Relaxed crystal structures

Sb2TeS2O14 (C2/m), relaxed in r2SCAN+rVV10:
{"group": "C2/m", "cell": {"a": 12.217, "b": 7.024, "c": 7.314, "beta": 124.43}, "sites": [["Te", "2c", 0, 0, 0.5], ["Sb", "4f", 0.25, 0.25, 0.5], ["S", "4i", 0.3067, 0, 0.9163], ["O", "4i", 0.3815, 0, 0.1496], ["O", "4i", 0.1582, 0, 0.8218], ["O", "8j", 0.3334, 0.1738, 0.8266], ["O", "4i", 0.2733, 0, 0.4232], ["O", "8j", 0.0713, 0.1939, 0.4204]]}

Si3BC3S (P-3m1), relaxed in r2SCAN+rVV10:
{"group": "P-3m1", "cell": {"a": 3.074, "c": 22.124}, "sites": [["Si", "2c", 0, 0, 0.0538], ["C", "2d", "1/3", "2/3", 0.0827], ["Si", "2d", "1/3", "2/3", 0.1679], ["C", "2d", "2/3", "1/3", 0.1963], ["Si", "2d", "2/3", "1/3", 0.2814], ["C", "2c", 0, 0, 0.3103], ["B", "2c", 0, 0, 0.3821], ["S", "2d", "1/3", "2/3", 0.4212]]}

C9S (C2/m), relaxed in r2SCAN+rVV10:
{"group": "C2/m", "cell": {"a": 27.373, "b": 4.138, "c": 3.679, "beta": 94.95}, "sites": [["C", "4g", 0, 0.1681, 0], ["C", "8j", 0.0419, 0.3327, 0.1513], ["C", "8j", 0.0841, 0.167, 0.3031], ["C", "8j", 0.1262, 0.3294, 0.4537], ["C", "8j", 0.1694, 0.1753, 0.6063], ["S", "4i", 0.2109, 0.5, 0.7499]]}

C36N2S5 (C2), relaxed in r2SCAN+rVV10:
{"group": "C2", "cell": {"a": 8.523, "b": 4.247, "c": 30.009, "beta": 121.23}, "sites": [["C", "2a", 0, 0.3333, 0], ["C", "2a", 0, 0.6663, 0], ["C", "4c", 0.983, 0.1666, 0.0383], ["C", "4c", 0.983, 0.833, 0.0382], ["C", "4c", 0.9659, 0.333, 0.0764], ["C", "4c", 0.9659, 0.6667, 0.0764], ["C", "4c", 0.949, 0.1664, 0.1147], ["C", "4c", 0.9489, 0.8334, 0.1146], ["C", "4c", 0.9319, 0.3332, 0.153], ["C", "4c", 0.9318, 0.6667, 0.1529], ["C", "4c", 0.9146, 0.167, 0.1911], ["C", "4c", 0.9148, 0.833, 0.191], ["C", "4c", 0.8972, 0.3341, 0.2292], ["C", "4c", 0.8983, 0.6664, 0.2293], ["C", "4c", 0.8792, 0.1678, 0.2676], ["C", "4c", 0.8815, 0.8335, 0.2675], ["C", "4c", 0.8634, 0.3314, 0.3063], ["C", "4c", 0.8628, 0.6712, 0.3057], ["C", "4c", 0.8544, 0.1399, 0.3442], ["N", "4c", 0.8445, 0.8298, 0.3414], ["S", "4c", 0.8688, 0.3164, 0.4], ["S", "4c", 0.0789, 0.0615, 0.46], ["S", "2b", 0, 0.775, 0.5]]}

C8HS (P1), no spin, relaxed in r2SCAN+rVV10:
{"group": "P1", "cell": {"a": 4.917, "b": 4.249, "c": 10.349, "alpha": 90.7, "beta": 84.45, "gamma": 89.99}, "sites": [["C", "1a", 0, 0, 0], ["C", "1a", -0.0001, 0.3333, -0.0001], ["C", "1a", 0.2501, 0.5001, -0.0002], ["C", "1a", 0.25, 0.8336, -0.0001], ["C", "1a", 0.5, 0, -0.0001], ["C", "1a", 0.5001, 0.3333, -0.0001], ["C", "1a", 0.75, 0.5, -0.0003], ["C", "1a", 0.75, 0.8334, 0.0001], ["C", "1a", -0.0665, 0.3453, 0.3243], ["C", "1a", -0.0665, 0.6788, 0.3244], ["C", "1a", 0.1835, 0.8453, 0.3243], ["C", "1a", 0.1836, 0.1787, 0.3239], ["C", "1a", 0.4337, 0.3453, 0.3238], ["C", "1a", 0.4336, 0.6787, 0.3243], ["C", "1a", 0.6835, 0.8453, 0.3243], ["C", "1a", 0.6835, 0.1787, 0.3241], ["S", "1a", -0.1287, 0.0582, 0.6536], ["S", "1a", 0.2838, 0.1415, 0.6536], ["H", "1a", -0.1532, 0.7999, 0.7287], ["H", "1a", 0.2816, 0.3234, 0.7617]]}

C8HS (P1), relaxed in r2SCAN+rVV10:
{"group": "P1", "cell": {"a": 4.917, "b": 4.249, "c": 10.349, "alpha": 90.7, "beta": 84.45, "gamma": 89.99}, "sites": [["C", "1a", 0, 0, 0], ["C", "1a", -0.0001, 0.3333, -0.0001], ["C", "1a", 0.2501, 0.5001, -0.0002], ["C", "1a", 0.25, 0.8336, -0.0001], ["C", "1a", 0.5, 0, -0.0001], ["C", "1a", 0.5001, 0.3333, -0.0001], ["C", "1a", 0.75, 0.5, -0.0003], ["C", "1a", 0.75, 0.8334, 0.0001], ["C", "1a", -0.0664, 0.3453, 0.3243], ["C", "1a", -0.0665, 0.6787, 0.3244], ["C", "1a", 0.1836, 0.8453, 0.3243], ["C", "1a", 0.1837, 0.1787, 0.3239], ["C", "1a", 0.4337, 0.3452, 0.3238], ["C", "1a", 0.4336, 0.6787, 0.3243], ["C", "1a", 0.6836, 0.8453, 0.3243], ["C", "1a", 0.6836, 0.1787, 0.3241], ["S", "1a", -0.1287, 0.0585, 0.6536], ["S", "1a", 0.2838, 0.1419, 0.6536], ["H", "1a", -0.1532, 0.8002, 0.7287], ["H", "1a", 0.2816, 0.3237, 0.7617]]}

C16TeS2 (P1), no spin, relaxed in r2SCAN+rVV10:
{"group": "P1", "cell": {"a": 4.906, "b": 4.253, "c": 11.654, "alpha": 92.8, "beta": 90.43, "gamma": 90.01}, "sites": [["C", "1a", 0, 0, 0], ["C", "1a", 0, 0.3332, 0.0002], ["C", "1a", 0.2501, 0.5, -0.0001], ["C", "1a", 0.2501, 0.8334, -0.0003], ["C", "1a", 0.5001, -0.0001, -0.0007], ["C", "1a", 0.5001, 0.3332, -0.0007], ["C", "1a", 0.7501, 0.5, -0.0003], ["C", "1a", 0.7501, 0.8334, -0.0003], ["C", "1a", 0.0054, 0.3614, 0.288], ["C", "1a", 0.0054, 0.6948, 0.2879], ["C", "1a", 0.2553, 0.8614, 0.2881], ["C", "1a", 0.2553, 0.1948, 0.2882], ["C", "1a", 0.5053, 0.3613, 0.2876], ["C", "1a", 0.5053, 0.6947, 0.2877], ["C", "1a", 0.7554, 0.8614, 0.2876], ["C", "1a", 0.7554, 0.1946, 0.2875], ["Te", "1a", 0.0613, 0.518, 0.7074], ["S", "1a", 0.4178, 0.834, 0.6253], ["S", "1a", 0.7149, 0.5281, 0.5602]]}

C16TeS2 (P1), relaxed in r2SCAN+rVV10:
{"group": "P1", "cell": {"a": 4.906, "b": 4.253, "c": 11.654, "alpha": 92.79, "beta": 90.44, "gamma": 90.01}, "sites": [["C", "1a", 0, 0, 0], ["C", "1a", 0, 0.3332, 0.0002], ["C", "1a", 0.2501, 0.5, -0.0001], ["C", "1a", 0.2501, 0.8334, -0.0003], ["C", "1a", 0.5001, -0.0001, -0.0007], ["C", "1a", 0.5001, 0.3332, -0.0007], ["C", "1a", 0.7501, 0.5, -0.0003], ["C", "1a", 0.7501, 0.8334, -0.0003], ["C", "1a", 0.0056, 0.3613, 0.288], ["C", "1a", 0.0056, 0.6947, 0.2879], ["C", "1a", 0.2555, 0.8613, 0.2881], ["C", "1a", 0.2556, 0.1947, 0.2882], ["C", "1a", 0.5056, 0.3612, 0.2876], ["C", "1a", 0.5056, 0.6946, 0.2877], ["C", "1a", 0.7556, 0.8613, 0.2876], ["C", "1a", 0.7556, 0.1945, 0.2875], ["Te", "1a", 0.0617, 0.5184, 0.7074], ["S", "1a", 0.4182, 0.8344, 0.6253], ["S", "1a", 0.7153, 0.5286, 0.5602]]}

C16TeS2 (P-1), relaxed in r2SCAN+rVV10:
{"group": "P-1", "cell": {"a": 4.907, "b": 4.253, "c": 22.112, "alpha": 90.02, "beta": 89.1, "gamma": 89.98}, "sites": [["C", "2i", 0.2446, 0.6703, 0.0756], ["C", "2i", 0.2446, 0.0037, 0.0756], ["C", "2i", 0.7446, 0.6703, 0.0756], ["C", "2i", 0.7446, 0.0037, 0.0756], ["C", "2i", -0.0054, 0.1703, 0.0756], ["C", "2i", -0.0054, 0.5037, 0.0756], ["C", "2i", 0.4946, 0.1703, 0.0756], ["C", "2i", 0.4946, 0.5037, 0.0756], ["C", "2i", 0.2341, -0.0056, 0.2269], ["C", "2i", 0.2341, 0.3279, 0.227], ["C", "2i", 0.7341, -0.0055, 0.2271], ["C", "2i", 0.7341, 0.3279, 0.2271], ["C", "2i", -0.0159, 0.4944, 0.2272], ["C", "2i", -0.0159, 0.8278, 0.2272], ["C", "2i", 0.4842, 0.4945, 0.2269], ["C", "2i", 0.4842, 0.8277, 0.2269], ["Te", "2i", 0.7507, 0.0944, 0.4485], ["S", "2i", 0.1108, 0.4104, 0.3988], ["S", "2i", 0.4096, 0.106, 0.3698]]}

C16TeS2 (P-1), relaxed in r2SCAN+rVV10:
{"group": "P-1", "cell": {"a": 4.905, "b": 8.507, "c": 11.705, "alpha": 92.56, "beta": 85.3, "gamma": 89.99}, "sites": [["C", "2i", 0.2219, 0.0091, 0.144], ["C", "2i", 0.2218, 0.3423, 0.1442], ["C", "2i", 0.2218, 0.5089, 0.1446], ["C", "2i", 0.222, 0.8424, 0.1439], ["C", "2i", 0.722, 0.009, 0.1439], ["C", "2i", 0.7218, 0.3423, 0.1444], ["C", "2i", 0.7216, 0.5089, 0.145], ["C", "2i", 0.7218, 0.8425, 0.1444], ["C", "2i", -0.0281, 0.0924, 0.144], ["C", "2i", -0.0281, 0.259, 0.1441], ["C", "2i", -0.0282, 0.5923, 0.1448], ["C", "2i", -0.0282, 0.759, 0.1441], ["C", "2i", 0.472, 0.0924, 0.1438], ["C", "2i", 0.4719, 0.259, 0.1439], ["C", "2i", 0.4717, 0.5923, 0.1449], ["C", "2i", 0.4718, 0.759, 0.1446], ["Te", "2i", 0.9216, 0.2268, 0.5653], ["S", "2i", 0.2984, 0.3415, 0.4518], ["S", "2i", 0.6015, 0.1724, 0.4216]]}
